Relaxed structures: Rh3In4

In Rh3In4, every Rh atom was replaced by Cu, Pt or Au. Each began in the structure of Rh3In4, and the atoms and the lattice relaxed within its symmetry.

Rh3In4 (Cmmm), relaxed in PBEsol:
{"group": "Cmmm", "cell": {"a": 6.189, "b": 9.075, "c": 4.505}, "sites": [["In", "4e", 0.25, 0.25, 0], ["In", "4h", 0.2342, 0.5, 0.5], ["Rh", "2a", 0, 0, 0], ["Rh", "4j", 0, 0.2382, 0.5]]}

Cu3In4 (Cmmm), unstable to distortion according to a learned potential, relaxed in PBEsol:
{"group": "Cmmm", "cell": {"a": 6.43, "b": 8.968, "c": 4.441}, "sites": [["Cu", "2a", 0, 0, 0], ["Cu", "4j", 0, 0.2418, 0.5], ["In", "4e", 0.25, 0.25, 0], ["In", "4h", 0.2321, 0.5, 0.5]]}

Pt3In4 (Cmmm), relaxed in PBEsol:
{"group": "Cmmm", "cell": {"a": 6.764, "b": 8.913, "c": 4.437}, "sites": [["In", "4e", 0.25, 0.25, 0], ["In", "4h", 0.2274, 0.5, 0.5], ["Pt", "2a", 0, 0, 0], ["Pt", "4j", 0, 0.2411, 0.5]]}

Au3In4 (Cmmm), relaxed in PBEsol:
{"group": "Cmmm", "cell": {"a": 6.49, "b": 10.564, "c": 4.56}, "sites": [["Au", "2a", 0, 0, 0], ["Au", "4j", 0, 0.2876, 0.5], ["In", "4e", 0.25, 0.25, 0], ["In", "4h", 0.2456, 0, 0.5]]}

Cu3In4 (Cmmm), held on the lattice of Rh3In4, relaxed in r2SCAN:
{"group": "Cmmm", "cell": {"a": 6.211, "b": 9.123, "c": 4.535}, "sites": [["Cu", "2a", 0, 0, 0], ["Cu", "4j", 0, 0.2469, 0.5], ["In", "4e", 0.25, 0.25, 0], ["In", "4h", 0.2375, 0.5, 0.5]]}

Cu3In4 (Cmmm), held on the lattice of Rh3In4, relaxed in PBEsol:
{"group": "Cmmm", "cell": {"a": 6.189, "b": 9.075, "c": 4.505}, "sites": [["Cu", "2a", 0, 0, 0], ["Cu", "4j", 0, 0.2457, 0.5], ["In", "4e", 0.25, 0.25, 0], ["In", "4h", 0.2367, 0.5, 0.5]]}
